Relaxed surfaces of Cu2Ti3O7 (P-1)

Miller indices refer to the conventional cell with roughly a = 8.7 Å, b = 3.7 Å, c = 9.3 Å, alpha = 90.0°, beta = 102.5°, gamma = 89.5°. A slab's termination, or an adsorbate's site, needn't be the most stable one. Unless it was free, the lattice is the bulk crystal's, which may come from another functional.

A (101) slab (16 Cu, 56 O and 24 Ti atoms), relaxed in r2SCAN with the first 46 atoms held:
96
Lattice="7.4771 0 0 -0.0223 14.132 0 0 0 25.8352" pbc="T T F"
O 0.936 0.857 9.131
O 4.674 0.857 9.131
Ti 0.929 10.108 9.33
Ti 4.668 10.108 9.33
O 2.771 5.569 9.381
O 6.51 5.569 9.381
Ti 2.803 1.1 9.619
Ti 6.541 1.1 9.619
O 2.783 10.547 9.551
O 6.521 10.547 9.551
O 0.916 12.187 10.107
O 4.655 12.187 10.107
O 2.834 2.833 10.176
O 6.572 2.833 10.176
Ti 2.786 12.229 10.663
Ti 6.525 12.229 10.663
Cu 0.055 6.14 10.761
Cu 3.793 6.14 10.761
O 2.78 0.003 11.136
O 6.518 0.003 11.136
O 0.919 9.323 11.058
O 4.658 9.323 11.058
Cu 0.004 3.384 11.668
Cu 3.743 3.384 11.668
O 0.967 6.766 12.2
O 4.706 6.766 12.2
O 2.805 11.577 12.277
O 6.544 11.577 12.277
Cu 3.692 0.629 12.574
Cu 7.431 0.629 12.574
Ti 0.939 8.672 12.672
Ti 4.677 8.672 12.672
O 0.913 3.936 13.16
O 4.652 3.936 13.16
O 2.809 8.714 13.229
O 6.547 8.714 13.229
Ti 0.944 5.669 13.717
Ti 4.683 5.669 13.717
O 0.942 10.353 13.784
O 4.681 10.353 13.784
O 0.976 1.199 13.954
O 4.714 1.199 13.954
Ti 2.796 10.793 14.005
Ti 6.534 10.793 14.005
O 2.811 5.911 14.204
O 6.55 5.911 14.204
O 0.943 0.114 6.654
O 4.7 0.114 6.654
O 2.979 5.681 6.73
O 6.719 5.667 6.732
Cu 6.525 11.06 7.106
Ti 0.947 1.755 7.427
Ti 4.687 1.755 7.427
Cu 0.024 7.227 7.35
Cu 3.774 7.234 7.351
O 0.838 11.292 7.54
O 4.734 11.294 7.537
O 2.823 1.963 7.619
O 6.562 1.983 7.621
O 0.987 3.722 7.661
O 4.718 3.723 7.661
Ti 2.857 4.448 7.924
Ti 6.595 4.437 7.93
Ti 0.925 13.001 8.062
Ti 4.65 13.001 8.062
O 0.847 8.57 8.365
O 4.612 8.575 8.359
O 2.787 13.261 8.587
O 6.525 13.304 8.625
Cu 1.818 7.129 9.039
Cu 5.56 7.127 9.041
Cu 1.906 13.772 14.302
Cu 5.641 13.773 14.29
O 0.938 7.639 14.749
O 4.676 7.596 14.71
O 2.882 12.331 14.97
O 6.588 12.326 14.976
Ti 2.8 7.9 15.273
Ti 6.552 7.899 15.274
Ti 0.89 2.32 15.411
Ti 4.629 2.332 15.405
O 2.759 3.047 15.675
O 6.507 3.046 15.674
O 0.924 4.805 15.716
O 4.662 4.786 15.714
O 2.886 9.609 15.796
O 6.468 9.607 15.799
Ti 2.801 5.014 15.908
Ti 6.538 5.014 15.908
Cu 3.703 13.674 15.985
Cu 7.425 13.667 15.985
Cu 4.677 9.84 16.229
O 0.769 1.086 16.604
O 4.507 1.103 16.603
O 2.805 6.655 16.681
O 6.523 6.654 16.681

A (101) slab with CO added as an adsorbate (1 C, 16 Cu, 57 O and 24 Ti atoms), relaxed in r2SCAN with the first 31 atoms held:
98
Lattice="7.4771 0 0 -0.0223 14.132 0 0 0 25.8352" pbc="T T F"
O 0.943 0.114 6.654
O 4.7 0.114 6.654
O 2.979 5.681 6.73
O 6.719 5.667 6.732
Cu 6.525 11.06 7.106
Ti 0.947 1.755 7.427
Ti 4.687 1.755 7.427
Cu 0.024 7.227 7.35
Cu 3.774 7.234 7.351
O 0.838 11.292 7.539
O 4.734 11.294 7.537
O 2.823 1.963 7.619
O 6.562 1.983 7.62
O 0.987 3.722 7.661
O 4.718 3.723 7.661
Ti 2.857 4.448 7.924
Ti 6.595 4.437 7.93
Ti 0.925 13.001 8.062
Ti 4.65 13.001 8.062
O 0.847 8.57 8.364
O 4.612 8.575 8.359
O 2.787 13.261 8.587
O 6.525 13.304 8.625
Cu 1.818 7.129 9.039
Cu 5.56 7.127 9.041
O 0.936 0.857 9.131
O 4.674 0.857 9.131
Ti 0.929 10.108 9.33
Ti 4.668 10.108 9.33
O 2.771 5.569 9.381
O 6.51 5.569 9.381
O 2.805 10.577 9.527
O 6.546 10.569 9.581
Ti 2.807 1.095 9.714
Ti 6.546 1.089 9.724
O 6.446 2.773 10.142
O 0.939 12.227 10.087
O 4.679 12.224 10.098
O 2.695 2.768 10.156
Cu 0.082 6.208 10.697
Cu 3.837 6.188 10.685
Ti 2.811 12.224 10.669
Ti 6.556 12.243 10.678
O 0.974 9.417 11.1
O 4.691 9.414 11.086
O 2.889 0.013 11.218
O 6.631 0.031 11.242
Cu 0.088 3.352 11.409
Cu 3.822 3.387 11.394
O 1.034 6.877 12.103
O 4.79 6.881 12.07
O 2.815 11.578 12.295
O 6.613 11.596 12.305
O 1.216 4.074 12.58
O 4.944 4.102 12.572
Cu 0.055 0.811 12.669
Cu 3.782 0.791 12.653
Ti 1.006 8.718 12.7
Ti 4.744 8.726 12.689
O 2.878 8.722 13.259
O 6.618 8.728 13.256
Ti 1.074 5.549 13.42
Ti 4.814 5.583 13.411
O 4.737 10.425 13.81
O 0.997 10.38 13.916
O 1.09 1.458 14.05
O 4.797 1.46 14.039
O 2.924 5.74 14.003
O 6.674 5.742 14.008
Ti 2.853 10.863 14.059
Ti 6.605 10.871 14.061
Cu 5.686 13.96 14.317
Cu 1.971 13.959 14.35
O 4.768 7.544 14.629
O 1.03 7.631 14.707
O 2.844 12.416 14.986
O 6.557 12.424 14.989
Ti 2.908 7.87 15.17
Ti 6.618 7.873 15.17
O 1.04 4.59 15.372
O 4.778 4.576 15.359
Ti 1.022 2.257 15.701
Ti 4.76 2.257 15.691
Ti 2.916 4.909 15.707
Ti 6.646 4.913 15.709
O 3.11 9.532 15.762
O 6.393 9.534 15.762
O 2.892 2.961 16.021
O 6.63 2.959 16.01
Cu 3.776 13.605 16.049
Cu -0.008 13.653 16.026
O 2.924 6.485 16.527
O 6.611 6.489 16.528
Cu 4.742 10.25 16.592
O 0.927 0.914 16.778
O 4.677 0.907 16.769
C 4.736 11.278 18.048
O 4.722 11.864 19.022

A (101) slab with CO added as an adsorbate (1 C, 16 Cu, 57 O and 24 Ti atoms), relaxed in r2SCAN with the first 31 atoms held:
98
Lattice="7.4771 0 0 -0.0223 14.132 0 0 0 25.8352" pbc="T T F"
O 0.943 0.114 6.654
O 4.7 0.114 6.654
O 2.979 5.681 6.73
O 6.719 5.667 6.732
Cu 6.525 11.06 7.106
Ti 0.947 1.755 7.427
Ti 4.687 1.755 7.427
Cu 0.024 7.227 7.35
Cu 3.774 7.234 7.351
O 0.838 11.292 7.539
O 4.734 11.294 7.537
O 2.823 1.963 7.619
O 6.562 1.983 7.62
O 0.987 3.722 7.661
O 4.718 3.723 7.661
Ti 2.857 4.448 7.924
Ti 6.595 4.437 7.93
Ti 0.925 13.001 8.062
Ti 4.65 13.001 8.062
O 0.847 8.57 8.364
O 4.612 8.575 8.359
O 2.787 13.261 8.587
O 6.525 13.304 8.625
Cu 1.818 7.129 9.039
Cu 5.56 7.127 9.041
O 0.936 0.857 9.131
O 4.674 0.857 9.131
Ti 0.929 10.108 9.33
Ti 4.668 10.108 9.33
O 2.771 5.569 9.381
O 6.51 5.569 9.381
O 2.805 10.577 9.526
O 6.546 10.568 9.582
Ti 2.806 1.094 9.714
Ti 6.545 1.091 9.724
O 6.435 2.775 10.141
O 0.939 12.227 10.086
O 4.679 12.222 10.098
O 2.7 2.761 10.167
Cu 0.085 6.2 10.699
Cu 3.833 6.198 10.684
Ti 2.812 12.223 10.668
Ti 6.556 12.243 10.679
O 0.976 9.418 11.099
O 4.691 9.412 11.085
O 2.891 0.012 11.217
O 6.625 0.029 11.24
Cu 0.069 3.376 11.404
Cu 3.834 3.368 11.407
O 1.035 6.879 12.102
O 4.794 6.881 12.069
O 2.812 11.577 12.294
O 6.617 11.597 12.306
Cu 3.787 0.79 12.648
O 1.205 4.083 12.578
O 4.96 4.098 12.573
Cu 0.056 0.802 12.663
Ti 1.007 8.718 12.699
Ti 4.746 8.725 12.689
O 2.881 8.722 13.256
O 6.619 8.728 13.253
Ti 1.072 5.555 13.422
Ti 4.814 5.581 13.409
O 4.739 10.427 13.811
O 0.999 10.38 13.916
O 1.096 1.454 14.034
O 4.811 1.453 14.031
O 2.926 5.74 14.003
O 6.673 5.745 14.008
Ti 2.855 10.864 14.057
Ti 6.607 10.869 14.061
Cu 1.97 13.95 14.326
Cu 5.696 13.953 14.316
O 4.77 7.546 14.626
O 1.031 7.627 14.703
O 2.847 12.415 14.98
O 6.56 12.416 14.994
Ti 2.911 7.866 15.168
Ti 6.62 7.87 15.169
O 1.043 4.59 15.371
O 4.781 4.575 15.359
Ti 1.028 2.254 15.685
Ti 4.765 2.254 15.68
Ti 2.92 4.909 15.707
Ti 6.649 4.912 15.709
O 3.112 9.526 15.763
O 6.397 9.528 15.761
O 2.897 2.954 16.003
O 6.636 2.953 15.997
Cu 0.006 13.644 16.019
Cu 3.768 13.617 16.034
O 2.927 6.484 16.527
O 6.614 6.487 16.528
Cu 4.746 10.249 16.592
O 0.935 0.911 16.766
O 4.674 0.909 16.763
C 4.797 11.305 18.027
O 4.849 11.911 18.986

A (101) slab with CO added as an adsorbate (1 C, 16 Cu, 57 O and 24 Ti atoms), relaxed in r2SCAN with the first 31 atoms held:
98
Lattice="7.4771 0 0 -0.0223 14.132 0 0 0 25.8352" pbc="T T F"
O 0.943 0.114 6.654
O 4.7 0.114 6.654
O 2.979 5.681 6.73
O 6.719 5.667 6.732
Cu 6.525 11.06 7.106
Ti 0.947 1.755 7.427
Ti 4.687 1.755 7.427
Cu 0.024 7.227 7.35
Cu 3.774 7.234 7.351
O 0.838 11.292 7.539
O 4.734 11.294 7.537
O 2.823 1.963 7.619
O 6.562 1.983 7.62
O 0.987 3.722 7.661
O 4.718 3.723 7.661
Ti 2.857 4.448 7.924
Ti 6.595 4.437 7.93
Ti 0.925 13.001 8.062
Ti 4.65 13.001 8.062
O 0.847 8.57 8.364
O 4.612 8.575 8.359
O 2.787 13.261 8.587
O 6.525 13.304 8.625
Cu 1.818 7.129 9.039
Cu 5.56 7.127 9.041
O 0.936 0.857 9.131
O 4.674 0.857 9.131
Ti 0.929 10.108 9.33
Ti 4.668 10.108 9.33
O 2.771 5.569 9.381
O 6.51 5.569 9.381
O 2.804 10.579 9.518
O 6.544 10.572 9.576
Ti 2.805 1.104 9.708
Ti 6.547 1.098 9.727
O 6.45 2.781 10.142
O 0.937 12.227 10.076
O 4.679 12.231 10.089
O 2.675 2.772 10.158
Ti 2.809 12.233 10.646
Cu 0.079 6.2 10.705
Cu 3.826 6.209 10.689
Ti 6.554 12.254 10.66
O 0.972 9.417 11.101
O 4.687 9.419 11.09
O 2.873 0.013 11.203
O 6.649 0.036 11.242
Cu 0.089 3.387 11.399
Cu 3.788 3.365 11.421
O 1.013 6.883 12.118
O 4.775 6.891 12.087
O 2.811 11.581 12.271
O 6.604 11.594 12.284
Cu 3.748 0.796 12.639
O 1.221 4.091 12.579
O 4.908 4.112 12.579
Cu 0.085 0.807 12.672
Ti 1.003 8.72 12.707
Ti 4.734 8.727 12.697
O 2.87 8.728 13.265
O 6.611 8.757 13.271
Ti 1.056 5.554 13.437
Ti 4.792 5.584 13.434
O 4.73 10.443 13.823
O 0.998 10.41 13.905
O 4.743 1.443 14.041
O 6.659 5.731 14.015
O 2.9 5.756 14.022
Ti 2.851 10.913 14.034
Ti 6.619 10.88 14.028
O 1.102 1.467 14.066
Cu 5.695 13.982 14.27
Cu 2.038 14.008 14.387
O 4.759 7.577 14.646
O 1.013 7.654 14.718
O 2.924 12.48 14.922
O 6.572 12.452 14.935
Ti 2.893 7.901 15.189
Ti 6.602 7.903 15.2
O 1.023 4.566 15.39
O 4.757 4.618 15.359
Ti 4.713 2.154 15.727
Ti 1.001 2.266 15.717
Ti 2.907 4.918 15.726
Ti 6.619 4.906 15.72
O 3.074 9.57 15.771
O 6.395 9.568 15.79
O 6.58 2.935 16.021
Cu 0.006 13.661 15.997
O 2.897 2.946 16.05
Cu 4.73 10.492 16.364
Cu 4.217 12.964 16.36
O 2.901 6.498 16.534
O 6.603 6.49 16.529
O 4.59 0.705 16.643
O 0.906 0.919 16.79
C 4.953 11.821 17.672
O 5.299 11.853 18.771

A (101) slab with H2O added as an adsorbate (16 Cu, 2 H, 57 O and 24 Ti atoms), relaxed in r2SCAN with the first 31 atoms held:
99
Lattice="7.4771 0 0 -0.0223 14.132 0 0 0 25.8352" pbc="T T F"
O 0.943 0.114 6.654
O 4.7 0.114 6.654
O 2.979 5.681 6.73
O 6.719 5.667 6.732
Cu 6.525 11.06 7.106
Ti 0.947 1.755 7.427
Ti 4.687 1.755 7.427
Cu 0.024 7.227 7.35
Cu 3.774 7.234 7.351
O 0.838 11.292 7.539
O 4.734 11.294 7.537
O 2.823 1.963 7.619
O 6.562 1.983 7.62
O 0.987 3.722 7.661
O 4.718 3.723 7.661
Ti 2.857 4.448 7.924
Ti 6.595 4.437 7.93
Ti 0.925 13.001 8.062
Ti 4.65 13.001 8.062
O 0.847 8.57 8.364
O 4.612 8.575 8.359
O 2.787 13.261 8.587
O 6.525 13.304 8.625
Cu 1.818 7.129 9.039
Cu 5.56 7.127 9.041
O 0.936 0.857 9.131
O 4.674 0.857 9.131
Ti 0.929 10.108 9.33
Ti 4.668 10.108 9.33
O 2.771 5.569 9.381
O 6.51 5.569 9.381
O 2.798 10.559 9.52
O 6.537 10.545 9.578
Ti 2.803 1.133 9.699
Ti 6.544 1.124 9.712
O 0.925 12.196 10.075
O 4.665 12.205 10.087
O 2.819 2.772 10.26
O 6.585 2.776 10.253
Cu 0.085 6.14 10.742
Cu 3.835 6.142 10.721
Ti 2.799 12.209 10.654
Ti 6.544 12.227 10.668
O 0.982 9.403 11.102
O 4.687 9.407 11.093
O 2.714 14.108 11.136
O 6.506 14.126 11.167
Cu 0.058 3.443 11.634
Cu 3.727 3.451 11.665
O 4.793 6.856 12.101
O 1.01 6.851 12.155
O 2.835 11.618 12.307
O 6.615 11.625 12.314
Cu 3.801 0.699 12.423
Cu 0.122 0.716 12.458
Ti 1.014 8.77 12.725
Ti 4.757 8.789 12.723
O 1.05 4.029 13.035
O 4.674 4.045 13.089
O 2.888 8.76 13.273
O 6.63 8.761 13.26
O 5.045 1.337 13.547
Ti 4.806 5.742 13.538
O 1.348 1.332 13.629
Ti 0.983 5.694 13.58
O 4.766 10.464 13.834
O 1.031 10.444 13.894
O 2.895 5.87 14.149
Ti 2.902 10.957 14.099
Ti 6.684 10.961 14.111
Cu 5.832 13.895 14.107
O 6.626 5.856 14.188
Cu 2.096 13.903 14.239
O 4.758 7.6 14.647
O 1.02 7.657 14.706
Ti 1.041 2.586 14.948
Ti 4.808 2.554 14.935
O 6.637 3.203 14.962
O 3.033 12.503 15.025
O 6.755 12.529 14.998
O 2.895 3.127 15.227
Ti 2.879 7.933 15.237
Ti 6.637 7.899 15.236
O 1.032 4.73 15.684
O 4.77 4.687 15.797
Ti 2.907 5.022 15.811
O 6.56 9.634 15.782
O 2.97 9.651 15.8
Cu 3.944 13.955 15.826
Cu 0.039 14.059 15.843
Ti 6.632 4.925 16.013
Cu 4.769 9.805 16.209
O 4.787 1.415 16.275
O 0.717 1.584 16.386
O 2.901 6.676 16.604
O 6.624 6.654 16.612
H 7.319 2.739 17.284
O 6.808 3.54 17.635
H 5.965 3.16 17.917

A (101) slab with H2O added as an adsorbate (16 Cu, 2 H, 57 O and 24 Ti atoms), relaxed in r2SCAN with the first 31 atoms held:
99
Lattice="7.4771 0 0 -0.0223 14.132 0 0 0 25.8352" pbc="T T F"
O 0.943 0.114 6.654
O 4.7 0.114 6.654
O 2.979 5.681 6.73
O 6.719 5.667 6.732
Cu 6.525 11.06 7.106
Ti 0.947 1.755 7.427
Ti 4.687 1.755 7.427
Cu 0.024 7.227 7.35
Cu 3.774 7.234 7.351
O 0.838 11.292 7.539
O 4.734 11.294 7.537
O 2.823 1.963 7.619
O 6.562 1.983 7.62
O 0.987 3.722 7.661
O 4.718 3.723 7.661
Ti 2.857 4.448 7.924
Ti 6.595 4.437 7.93
Ti 0.925 13.001 8.062
Ti 4.65 13.001 8.062
O 0.847 8.57 8.364
O 4.612 8.575 8.359
O 2.787 13.261 8.587
O 6.525 13.304 8.625
Cu 1.818 7.129 9.039
Cu 5.56 7.127 9.041
O 0.936 0.857 9.131
O 4.674 0.857 9.131
Ti 0.929 10.108 9.33
Ti 4.668 10.108 9.33
O 2.771 5.569 9.381
O 6.51 5.569 9.381
O 2.794 10.563 9.517
O 6.536 10.543 9.575
Ti 2.804 1.133 9.703
Ti 6.544 1.123 9.715
O 0.925 12.204 10.072
O 4.663 12.204 10.081
O 2.834 2.77 10.27
O 6.609 2.762 10.292
Ti 2.795 12.214 10.64
Cu 3.816 6.126 10.742
Ti 6.538 12.224 10.659
Cu 0.075 6.114 10.759
O 0.976 9.377 11.087
O 4.666 9.37 11.075
O 2.756 14.121 11.149
O 6.504 14.13 11.173
Cu 3.759 3.424 11.673
Cu 0.003 3.451 11.72
O 0.988 6.816 12.177
O 4.739 6.815 12.153
O 2.807 11.617 12.287
O 6.591 11.601 12.286
Cu 3.837 0.721 12.444
Cu 0.063 0.708 12.516
Ti 4.722 8.739 12.703
Ti 0.982 8.753 12.714
O 4.681 4.01 13.118
O 0.937 3.97 13.206
O 6.595 8.76 13.231
O 2.85 8.751 13.267
O 5.027 1.375 13.626
Ti 4.781 5.695 13.617
O 1.257 1.344 13.719
Ti 0.903 5.734 13.655
O 4.721 10.438 13.793
O 1 10.424 13.865
Ti 2.868 10.938 14.069
Ti 6.63 10.894 14.078
Cu 5.745 13.885 14.139
O 2.843 5.864 14.174
O 6.585 5.901 14.192
Cu 2.081 13.9 14.18
O 0.987 7.643 14.698
O 4.71 7.624 14.658
Ti 1.008 2.732 14.857
Ti 4.774 2.576 15.036
O 2.993 12.492 14.989
O 6.653 12.466 14.956
O 6.627 3.163 15.225
Ti 6.587 7.888 15.24
Ti 2.852 7.96 15.231
O 2.813 3.142 15.286
O 4.721 4.739 15.729
O 0.981 4.818 15.731
O 6.519 9.647 15.754
O 2.935 9.677 15.788
Cu 0.051 13.877 15.776
Cu 3.859 13.934 15.84
Ti 2.858 5.082 15.859
Cu 4.735 9.835 16.207
O 4.663 1.397 16.322
Ti 6.581 4.931 16.269
O 0.797 1.362 16.37
O 2.875 6.73 16.627
O 6.573 6.748 16.643
H 0.291 1.72 17.11
O 6.542 4.145 17.897
H 6.006 3.401 18.188

A (101) slab with H2O added as an adsorbate (16 Cu, 2 H, 57 O and 24 Ti atoms), relaxed in r2SCAN with the first 31 atoms held:
99
Lattice="7.4771 0 0 -0.0223 14.132 0 0 0 25.8352" pbc="T T F"
O 0.943 0.114 6.654
O 4.7 0.114 6.654
O 2.979 5.681 6.73
O 6.719 5.667 6.732
Cu 6.525 11.06 7.106
Ti 0.947 1.755 7.427
Ti 4.687 1.755 7.427
Cu 0.024 7.227 7.35
Cu 3.774 7.234 7.351
O 0.838 11.292 7.539
O 4.734 11.294 7.537
O 2.823 1.963 7.619
O 6.562 1.983 7.62
O 0.987 3.722 7.661
O 4.718 3.723 7.661
Ti 2.857 4.448 7.924
Ti 6.595 4.437 7.93
Ti 0.925 13.001 8.062
Ti 4.65 13.001 8.062
O 0.847 8.57 8.364
O 4.612 8.575 8.359
O 2.787 13.261 8.587
O 6.525 13.304 8.625
Cu 1.818 7.129 9.039
Cu 5.56 7.127 9.041
O 0.936 0.857 9.131
O 4.674 0.857 9.131
Ti 0.929 10.108 9.33
Ti 4.668 10.108 9.33
O 2.771 5.569 9.381
O 6.51 5.569 9.381
O 2.794 10.563 9.516
O 6.536 10.544 9.575
Ti 2.804 1.134 9.703
Ti 6.545 1.123 9.716
O 0.924 12.204 10.072
O 4.663 12.204 10.081
O 2.831 2.772 10.264
O 6.609 2.762 10.293
Ti 2.795 12.214 10.641
Cu 3.815 6.128 10.743
Ti 6.538 12.224 10.659
Cu 0.074 6.114 10.759
O 0.974 9.379 11.087
O 4.665 9.37 11.074
O 2.755 14.122 11.149
O 6.506 14.13 11.173
Cu 3.759 3.424 11.665
Cu 0.001 3.453 11.721
O 0.987 6.818 12.177
O 4.736 6.816 12.156
O 2.807 11.617 12.287
O 6.59 11.601 12.285
Cu 3.835 0.723 12.445
Cu 0.068 0.706 12.515
Ti 4.721 8.738 12.703
Ti 0.982 8.756 12.715
O 4.683 4.011 13.108
O 0.935 3.971 13.208
O 6.594 8.762 13.23
O 2.849 8.752 13.266
O 5.025 1.377 13.627
Ti 4.78 5.691 13.621
O 1.26 1.347 13.717
Ti 0.902 5.736 13.653
O 4.72 10.44 13.794
O 0.999 10.426 13.865
Ti 2.868 10.939 14.072
Ti 6.627 10.894 14.079
Cu 5.748 13.89 14.142
O 2.84 5.865 14.174
O 6.585 5.902 14.192
Cu 2.084 13.903 14.18
O 0.986 7.645 14.698
O 4.71 7.626 14.658
Ti 1.01 2.733 14.858
Ti 4.774 2.577 15.037
O 2.995 12.495 14.99
O 6.652 12.467 14.955
O 6.627 3.162 15.23
Ti 6.586 7.889 15.24
Ti 2.852 7.96 15.231
O 2.814 3.142 15.285
O 4.719 4.744 15.711
O 0.981 4.816 15.735
O 6.519 9.648 15.753
O 2.934 9.679 15.787
Cu 0.056 13.873 15.774
Cu 3.861 13.936 15.843
Ti 2.856 5.084 15.861
Cu 4.734 9.835 16.208
O 4.664 1.402 16.325
Ti 6.577 4.935 16.267
O 0.811 1.354 16.367
O 2.879 6.731 16.627
O 6.572 6.747 16.644
H 0.323 1.703 17.122
O 6.508 4.144 17.894
H 6.032 3.336 18.11

A (101) slab (16 Cu, 56 O and 24 Ti atoms), relaxed in r2SCAN with the first 31 atoms held:
96
Lattice="7.4771 0 0 -0.0223 14.132 0 0 0 25.8352" pbc="T T F"
O 0.943 0.114 6.654
O 4.7 0.114 6.654
O 2.979 5.681 6.73
O 6.719 5.667 6.732
Cu 6.525 11.06 7.106
Ti 0.947 1.755 7.427
Ti 4.687 1.755 7.427
Cu 0.024 7.227 7.35
Cu 3.774 7.234 7.351
O 0.838 11.292 7.539
O 4.734 11.294 7.537
O 2.823 1.963 7.619
O 6.562 1.983 7.62
O 0.987 3.722 7.661
O 4.718 3.723 7.661
Ti 2.857 4.448 7.924
Ti 6.595 4.437 7.93
Ti 0.925 13.001 8.062
Ti 4.65 13.001 8.062
O 0.847 8.57 8.364
O 4.612 8.575 8.359
O 2.787 13.261 8.587
O 6.525 13.304 8.625
Cu 1.818 7.129 9.039
Cu 5.56 7.127 9.041
O 0.936 0.857 9.131
O 4.674 0.857 9.131
Ti 0.929 10.108 9.33
Ti 4.668 10.108 9.33
O 2.771 5.569 9.381
O 6.51 5.569 9.381
O 2.805 10.578 9.526
O 6.546 10.569 9.581
Ti 2.806 1.094 9.714
Ti 6.545 1.093 9.723
O 6.433 2.777 10.138
O 0.94 12.227 10.089
O 4.679 12.224 10.095
O 2.696 2.763 10.162
Cu 0.085 6.205 10.696
Cu 3.832 6.206 10.681
Ti 2.814 12.225 10.668
Ti 6.555 12.246 10.676
O 0.976 9.421 11.099
O 4.692 9.42 11.092
O 2.892 0.011 11.216
O 6.625 0.029 11.237
Cu 0.078 3.372 11.393
Cu 3.828 3.366 11.404
O 1.038 6.885 12.096
O 4.795 6.889 12.065
O 2.829 11.583 12.297
O 6.603 11.602 12.307
Cu 3.788 0.796 12.646
O 1.216 4.087 12.559
O 4.953 4.106 12.564
Cu 0.053 0.81 12.658
Ti 1.01 8.724 12.699
Ti 4.748 8.726 12.696
O 2.882 8.728 13.271
O 6.624 8.734 13.269
Ti 1.076 5.555 13.41
Ti 4.816 5.586 13.404
O 4.741 10.415 13.849
O 1.001 10.398 13.893
O 1.09 1.473 14.028
O 4.815 1.466 14.024
O 2.928 5.739 13.997
O 6.676 5.738 14
Ti 2.845 10.888 14.064
Ti 6.621 10.892 14.062
Cu 1.961 13.968 14.316
Cu 5.698 13.968 14.32
O 4.774 7.542 14.624
O 1.033 7.603 14.691
O 2.843 12.44 14.975
O 6.573 12.437 14.985
Ti 2.892 7.863 15.181
Ti 6.646 7.865 15.183
O 1.045 4.585 15.356
O 4.784 4.578 15.355
Ti 1.03 2.261 15.683
Ti 4.767 2.262 15.677
Ti 2.922 4.906 15.699
Ti 6.653 4.907 15.7
O 2.957 9.543 15.808
O 6.555 9.543 15.811
O 2.899 2.961 16.001
O 6.638 2.959 15.997
Cu 0.011 13.655 16.027
Cu 3.751 13.656 16.024
Cu 4.756 9.705 16.211
O 2.916 6.48 16.525
O 6.63 6.481 16.525
O 0.942 0.923 16.768
O 4.677 0.926 16.767
